Relaxed surfaces of ZrHfS6 (Pm)

Miller indices refer to the conventional cell with roughly a = 5.1 Å, b = 3.6 Å, c = 9.0 Å, beta = 97.3°. A slab's termination, or an adsorbate's site, needn't be the most stable one. Unless it was free, the lattice is the bulk crystal's, which may come from another functional.

A (001) slab (2 Hf, 12 S and 2 Zr atoms), relaxed in r2SCAN+rVV10 with the first 6 atoms held:
16
Lattice="3.6159 0 0 0 5.1252 0 0 0 29.8335" pbc="T T F"
Zr 0 4.423 11.824
S 1.808 0.344 13.383
S 1.808 3.4 13.407
S 0 1.73 16.426
S 0 4.776 16.452
Hf 1.808 0.702 17.988
S 0 0.818 7.515
S 0 2.897 7.512
Hf 1.808 1.858 9.062
S 1.808 4.421 9.951
S 0 1.861 10.91
S 1.808 3.263 18.876
S 0 0.703 19.835
Zr 0 3.266 20.749
S 1.808 2.233 22.324
S 1.808 4.303 22.32
